Relaxed crystal structures

FeSn(SeO3)2 (P63/mmc), relaxed in r2SCAN+U+rVV10:
{"group": "P6_3/mmc", "cell": {"a": 5.592, "c": 12.429}, "sites": [["Fe", "2a", 0, 0, 0], ["Sn", "2b", 0, 0, 0.25], ["Se", "4f", "1/3", "2/3", 0.0467], ["O", "12k", 0.1736, 0.3472, 0.1056]]}

FeSn(SeO3)2 (P21), relaxed in r2SCAN+U+rVV10:
{"group": "P2_1", "cell": {"a": 5.308, "b": 6.378, "c": 8.037, "beta": 89.49}, "sites": [["Fe", "2a", 0.2592, 0, 0.7506], ["Sn", "2a", 0.2496, 1.0058, 0.2501], ["Se", "2a", 0.739, 0.0239, 0.9898], ["Se", "2a", 0.7695, 0.9675, 0.5107], ["O", "2a", 0.0571, 0.0838, 0.9747], ["O", "2a", 0.6044, 0.1602, 0.829], ["O", "2a", 0.6462, 0.1804, 0.1521], ["O", "2a", 0.4638, 0.8927, 0.5456], ["O", "2a", 0.9229, 0.8469, 0.6731], ["O", "2a", 0.8498, 0.8052, 0.3482]]}

FeSn(SeO3)2 (P-1), relaxed in r2SCAN+U+rVV10:
{"group": "P-1", "cell": {"a": 5.056, "b": 5.08, "c": 50.875, "alpha": 91.05, "beta": 90.74, "gamma": 119.67}, "sites": [["Fe", "2i", 0.3348, 0.6693, 0.0061], ["Fe", "2i", 0.0108, 0.0123, 0.0386], ["Fe", "2i", 0.6821, 0.3514, 0.0507], ["Fe", "2i", 0.0283, 0.0334, 0.0959], ["Sn", "2i", 0.3597, 0.6965, 0.0886], ["Sn", "2i", 0.7064, 0.3789, 0.135], ["Sn", "2i", 0.7416, 0.4129, 0.2505], ["Sn", "2i", 0.7772, 0.4473, 0.3661], ["Se", "2i", 0.0506, 0.0563, 0.1727], ["Se", "2i", 0.3975, 0.7355, 0.2131], ["Se", "2i", 0.0858, 0.0902, 0.288], ["Se", "2i", 0.4327, 0.7699, 0.3287], ["Se", "2i", 0.1213, 0.1239, 0.4036], ["Se", "2i", 0.4506, 0.7695, 0.4447], ["Se", "2i", 0.6708, 0.5231, 0.4664], ["Se", "2i", 0.1825, 0.8788, 0.4776], ["O", "2i", 0.3688, 0.0373, 0.0223], ["O", "2i", 0.9776, 0.3401, 0.0223], ["O", "2i", 0.6739, 0.6456, 0.0223], ["O", "2i", 0.7133, 0.0199, 0.067], ["O", "2i", 0.0228, 0.7196, 0.0669], ["O", "2i", 0.3229, 0.3289, 0.067], ["O", "2i", 0.374, 0.0366, 0.1116], ["O", "2i", 0.0353, 0.3802, 0.1116], ["O", "2i", 0.6923, 0.698, 0.1116], ["O", "2i", 0.7553, 0.0823, 0.159], ["O", "2i", 1.0175, 0.7322, 0.159], ["O", "2i", 0.3658, 0.3425, 0.159], ["O", "2i", 0.4305, 1.059, 0.2269], ["O", "2i", 0.0831, 0.4497, 0.2269], ["O", "2i", 0.6924, 0.7097, 0.2269], ["O", "2i", 0.791, 0.1162, 0.2742], ["O", "2i", 1.0527, 0.7668, 0.2742], ["O", "2i", 0.4003, 0.376, 0.2742], ["O", "2i", 0.4662, 1.0934, 0.3425], ["O", "2i", 0.1185, 0.4839, 0.3424], ["O", "2i", 0.7271, 0.7433, 0.3424], ["O", "2i", 0.8286, 0.1513, 0.3897], ["O", "2i", 1.09, 0.8028, 0.3894], ["O", "2i", 0.438, 0.4109, 0.3902]]}

Sn(SeO3)2 (P-3), relaxed in r2SCAN+U+rVV10:
{"group": "P-3", "cell": {"a": 4.987, "c": 6.025}, "sites": [["Sn", "1a", 0, 0, 0], ["Se", "2d", "1/3", "2/3", 0.3199], ["O", "6g", 0.3122, 0.3463, 0.2025]]}

Fe2(SeO3)3 (P1), relaxed in r2SCAN+U+rVV10:
{"group": "P1", "cell": {"a": 5.429, "b": 5.518, "c": 7.82, "alpha": 76.9, "beta": 79.29, "gamma": 60.59}, "sites": [["Fe", "1a", 0, 0, 0], ["Fe", "1a", 0.0956, 0.0252, 0.5756], ["Se", "1a", 0.3283, 0.3272, 0.027], ["Se", "1a", 0.4258, 0.3714, 0.5705], ["Se", "1a", 0.6813, 0.6917, 0.8949], ["O", "1a", 0.1226, 0.1743, 0.1287], ["O", "1a", 0.1898, 0.62, 0.1234], ["O", "1a", 0.2414, 0.2769, 0.4704], ["O", "1a", 0.3206, 0.7087, 0.465], ["O", "1a", 0.3607, 0.8962, 0.7991], ["O", "1a", 0.6329, 0.1106, 0.1264], ["O", "1a", 0.7538, 0.2107, 0.4652], ["O", "1a", 0.8361, 0.3921, 0.8052], ["O", "1a", 0.887, 0.8611, 0.7998]]}

FeSn(SeO3)2 (P1), relaxed in r2SCAN+U+rVV10:
{"group": "P1", "cell": {"a": 7.161, "b": 7.43, "c": 7.312, "alpha": 98.08, "beta": 99.67, "gamma": 100.68}, "sites": [["Sn", "1a", 0.149, 0.149, 0.149], ["Sn", "1a", 0.0243, 0.7241, -0.0251], ["Fe", "1a", -0.013, 0.0515, 0.7318], ["Fe", "1a", 0.7204, -0.0102, 0.0386], ["Se", "1a", 0.728, 0.735, 0.7349], ["Se", "1a", 0.4114, 0.8473, 0.3031], ["Se", "1a", 0.3186, 0.4232, 0.8615], ["Se", "1a", 0.8516, 0.2961, 0.4151], ["O", "1a", 0.9082, 0.1656, 0.9428], ["O", "1a", 0.9383, 0.9162, 0.1693], ["O", "1a", 0.1751, 0.958, 0.9164], ["O", "1a", 0.3496, 0.0596, 0.3297], ["O", "1a", 0.3306, 0.3628, 0.0805], ["O", "1a", 0.0755, 0.3205, 0.354], ["O", "1a", 0.1939, 0.6926, 0.218], ["O", "1a", 0.227, 0.2227, 0.7103], ["O", "1a", 0.6959, 0.2107, 0.2079], ["O", "1a", 0.5023, 0.829, 0.1017], ["O", "1a", 0.1107, 0.5145, 0.8247], ["O", "1a", 0.8285, 0.0979, 0.5127]]}

FeSn(SeO3)2 (P-1), relaxed in r2SCAN+U+rVV10:
{"group": "P-1", "cell": {"a": 5.051, "b": 5.075, "c": 51.415, "alpha": 87.74, "beta": 90.37, "gamma": 119.68}, "sites": [["Fe", "2i", 0.332, 0.6644, 0.0061], ["Fe", "2i", -0.0073, -0.019, 0.0383], ["Fe", "2i", 0.6584, 0.3103, 0.0502], ["Fe", "2i", -0.0166, -0.0445, 0.095], ["Sn", "2i", 0.3181, 0.6246, 0.0878], ["Sn", "2i", 0.6431, 0.2692, 0.1338], ["Sn", "2i", 0.0286, 0.5891, 0.328], ["Sn", "2i", 0.0096, 0.5299, 0.4427], ["Se", "2i", -0.032, -0.0856, 0.1712], ["Se", "2i", 0.6992, 0.94, 0.2911], ["Se", "2i", 0.3554, 0.2364, 0.3651], ["Se", "2i", 0.6831, 0.8828, 0.4056], ["Se", "2i", 0.3362, 0.1769, 0.4798], ["Se", "2i", 0.2738, 0.5199, 0.2117], ["Se", "2i", 0.4983, 0.2977, 0.238], ["Se", "2i", 0.0214, 0.653, 0.2427], ["O", "2i", 0.3583, 0.0191, 0.0221], ["O", "2i", 0.9673, 0.322, 0.0221], ["O", "2i", 0.6635, 0.6276, 0.0221], ["O", "2i", 0.6819, -0.0344, 0.0664], ["O", "2i", -0.0085, 0.6652, 0.0663], ["O", "2i", 0.2915, 0.2745, 0.0664], ["O", "2i", 0.3216, -0.0541, 0.1106], ["O", "2i", -0.0166, 0.2896, 0.1106], ["O", "2i", 0.6399, 0.6068, 0.1106], ["O", "2i", 0.6818, -0.0486, 0.1571], ["O", "2i", 0.9439, 0.6022, 0.1575], ["O", "2i", 0.2932, 0.2123, 0.1579], ["O", "2i", 0.7263, 0.2491, 0.3052], ["O", "2i", 0.383, 0.6422, 0.305], ["O", "2i", 0.9902, 0.9, 0.3038], ["O", "2i", 0.0666, 0.2721, 0.3514], ["O", "2i", 0.3277, 0.9232, 0.3515], ["O", "2i", 0.6771, 0.5337, 0.3516], ["O", "2i", 0.7092, 0.1951, 0.4193], ["O", "2i", 0.3621, 0.5854, 0.4192], ["O", "2i", 0.972, 0.8462, 0.4193], ["O", "2i", 0.0473, 0.2135, 0.4661], ["O", "2i", 0.31, 0.8646, 0.4661], ["O", "2i", 0.6572, 0.4743, 0.4662]]}

FeSn(SeO3)2 (P-1), relaxed in r2SCAN+U+rVV10:
{"group": "P-1", "cell": {"a": 4.939, "b": 5.7, "c": 40.024, "alpha": 94.05, "beta": 88.9, "gamma": 90.44}, "sites": [["Sn", "1a", 0, 0, 0], ["Sn", "1e", 0.5, 0.5, 0], ["Sn", "2i", -0.007, 0.7141, 0.0654], ["Sn", "2i", 0.487, 0.209, 0.0649], ["Sn", "2i", -0.0833, 0.4948, 0.2327], ["Fe", "2i", -0.0378, 0.4074, 0.1231], ["Fe", "2i", 0.5081, 0.9129, 0.126], ["Fe", "2i", -0.1755, 0.5724, 0.3469], ["Fe", "2i", 0.2873, 1.1163, 0.34], ["Se", "2i", 0.4094, 0.474, 0.1813], ["Se", "2i", -0.0305, 0.9912, 0.1784], ["Se", "2i", 0.4185, 0.5192, 0.2834], ["Se", "2i", 0.8564, 0.9915, 0.2889], ["Se", "2i", 0.3435, 0.816, 0.3946], ["Se", "2i", -0.0574, 0.2629, 0.4312], ["Se", "2i", 0.2728, 0.3838, 0.4701], ["Se", "2i", 0.6106, 0.0907, 0.4652], ["O", "2i", 0.3149, 0.209, 0.0186], ["O", "2i", 0.1812, 0.7113, 0.0189], ["O", "2i", 0.8111, 1.0022, 0.0465], ["O", "2i", 0.6755, 0.5029, 0.0465], ["O", "2i", 0.3086, 0.9181, 0.0846], ["O", "2i", 0.166, 0.4181, 0.0828], ["O", "2i", 0.8115, 0.7121, 0.1129], ["O", "2i", 0.6554, 0.2184, 0.1112], ["O", "2i", 0.3133, 0.6257, 0.1479], ["O", "2i", 0.1208, 0.1443, 0.1467], ["O", "2i", 0.7457, 0.5559, 0.1862], ["O", "2i", 0.6373, 1.0326, 0.1715], ["O", "2i", 0.2657, 0.6462, 0.2145], ["O", "2i", 0.0322, 0.1751, 0.2131], ["O", "2i", 0.5758, 0.341, 0.252], ["O", "2i", 0.8067, 0.8155, 0.2528], ["O", "2i", 0.0919, 0.424, 0.2778], ["O", "2i", 0.1906, 0.9547, 0.2965], ["O", "2i", 0.5047, 0.3768, 0.3188], ["O", "2i", 0.7133, 0.8292, 0.3195], ["O", "2i", 0.1444, 0.7851, 0.359], ["O", "2i", -0.005, 0.297, 0.3495], ["O", "2i", 0.5971, 0.6207, 0.3861], ["O", "2i", 0.4751, 1.0743, 0.3823]]}

FeSn(SeO3)2 (P1), relaxed in r2SCAN+U+rVV10:
{"group": "P1", "cell": {"a": 4.932, "b": 5.714, "c": 39.679, "alpha": 89.42, "beta": 88.76, "gamma": 89.97}, "sites": [["Sn", "1a", 0, 0, 0], ["Sn", "1a", 0.4996, 0.5011, 0.0003], ["Sn", "1a", -0.0105, 0.6784, 0.066], ["Sn", "1a", 0.4835, 0.173, 0.0654], ["Sn", "1a", 0.0065, 0.3262, 0.9347], ["Sn", "1a", 0.5156, 0.8258, 0.9347], ["Sn", "1a", -0.089, 0.3627, 0.2345], ["Sn", "1a", 0.3547, 0.8558, 0.3415], ["Fe", "1a", -0.0443, 0.3382, 0.1239], ["Fe", "1a", 0.5016, 0.8437, 0.127], ["Fe", "1a", -0.2763, 0.2798, 0.4503], ["Fe", "1a", 0.2588, 0.8257, 0.4575], ["Fe", "1a", 0.0482, 0.6588, 0.8747], ["Fe", "1a", 0.4959, 0.1579, 0.8747], ["Fe", "1a", 0.1009, 0.6865, 0.7715], ["Fe", "1a", 0.5481, 0.1397, 0.769], ["Se", "1a", 0.4026, 0.3744, 0.1828], ["Se", "1a", -0.0367, 0.8911, 0.1795], ["Se", "1a", 0.4142, 0.3419, 0.2873], ["Se", "1a", 0.8518, 0.8419, 0.2884], ["Se", "1a", 0.2938, 0.3847, 0.399], ["Se", "1a", -0.1431, 0.8562, 0.3928], ["Se", "1a", -0.2239, 0.6025, 0.5056], ["Se", "1a", 0.5654, 0.6225, 0.8211], ["Se", "1a", 1.0118, 0.1335, 0.8236], ["Se", "1a", 1.041, 0.3492, 0.7196], ["Se", "1a", 0.3778, 0.1687, 0.5422], ["Se", "1a", 0.7064, 0.0653, 0.5814], ["Se", "1a", 0.0466, 0.356, 0.5763], ["Se", "1a", 0.4882, 0.7555, 0.6804], ["Se", "1a", 0.1591, 0.8594, 0.6414], ["Se", "1a", 0.8191, 0.5671, 0.6462], ["O", "1a", 0.314, 0.1992, 0.0187], ["O", "1a", 0.1797, 0.701, 0.0192], ["O", "1a", 0.8088, 0.9766, 0.0468], ["O", "1a", 0.6727, 0.4774, 0.0471], ["O", "1a", 0.3042, 0.8719, 0.0851], ["O", "1a", 0.162, 0.3723, 0.0835], ["O", "1a", 0.8069, 0.6495, 0.1138], ["O", "1a", 0.6513, 0.1558, 0.1119], ["O", "1a", 0.6852, 0.8014, 0.9814], ["O", "1a", 0.8207, 0.3016, 0.9815], ["O", "1a", 0.1881, 0.0236, 0.9531], ["O", "1a", 0.3274, 0.5235, 0.9533], ["O", "1a", 0.6864, 0.1335, 0.9164], ["O", "1a", 0.8428, 0.6337, 0.9164], ["O", "1a", 0.1849, 0.345, 0.8868], ["O", "1a", 0.3516, 0.8448, 0.8873], ["O", "1a", 0.3095, 0.5436, 0.1489], ["O", "1a", 0.116, 0.0635, 0.1478], ["O", "1a", 0.7387, 0.4521, 0.1878], ["O", "1a", 0.6308, 0.9383, 0.1725], ["O", "1a", 0.2544, 0.5283, 0.216], ["O", "1a", 0.0236, 0.0517, 0.2148], ["O", "1a", 0.5682, 0.2009, 0.2532], ["O", "1a", 0.7822, 0.667, 0.2552], ["O", "1a", 0.0878, 0.2654, 0.279], ["O", "1a", 0.1772, 0.7631, 0.2971], ["O", "1a", 0.4844, 0.1617, 0.3202], ["O", "1a", 0.698, 0.697, 0.3225], ["O", "1a", 0.2501, 0.5423, 0.3625], ["O", "1a", 0.0183, 0.0204, 0.3613], ["O", "1a", 0.6282, 0.4262, 0.4069], ["O", "1a", 0.5321, 0.9504, 0.3865], ["O", "1a", 0.1483, 0.5613, 0.4295], ["O", "1a", -0.0607, 0.0111, 0.4287], ["O", "1a", 0.5744, 0.6176, 0.47], ["O", "1a", 0.4302, 0.1023, 0.4596], ["O", "1a", 0.0273, 0.798, 0.4968], ["O", "1a", -0.0894, 0.3422, 0.4927], ["O", "1a", 0.6724, 0.4579, 0.8551], ["O", "1a", 0.8762, 0.9552, 0.8549], ["O", "1a", 0.2128, 0.5858, 0.8216], ["O", "1a", 0.3544, 0.0834, 0.8244], ["O", "1a", 0.6813, 0.4473, 0.7892], ["O", "1a", 0.8994, 0.9695, 0.7892], ["O", "1a", 0.2158, 0.3416, 0.7582], ["O", "1a", 0.4006, 0.8554, 0.7616], ["O", "1a", 0.7564, 0.1929, 0.7273], ["O", "1a", 0.9416, 0.6303, 0.7273]]}

FeSn(SeO3)2 (P21/c), relaxed in r2SCAN+U+rVV10:
{"group": "P2_1/c", "cell": {"a": 6.203, "b": 12.747, "c": 7.327, "beta": 115.24}, "sites": [["Fe", "4e", 0.2488, 0.0027, 0.0027], ["Sn", "4e", 0.251, 0.0013, 0.5032], ["Se", "4e", 0.0645, 0.2219, 0.2097], ["Se", "4e", 0.3631, 0.7203, 0.3007], ["O", "4e", 0.0074, 0.1257, 0.0331], ["O", "4e", 0.0975, 0.0212, 0.6997], ["O", "4e", 0.2139, 0.1622, 0.4371], ["O", "4e", 0.2855, 0.6615, 0.0695], ["O", "4e", 0.3981, 0.5218, 0.8029], ["O", "4e", 0.4735, 0.6205, 0.4679]]}
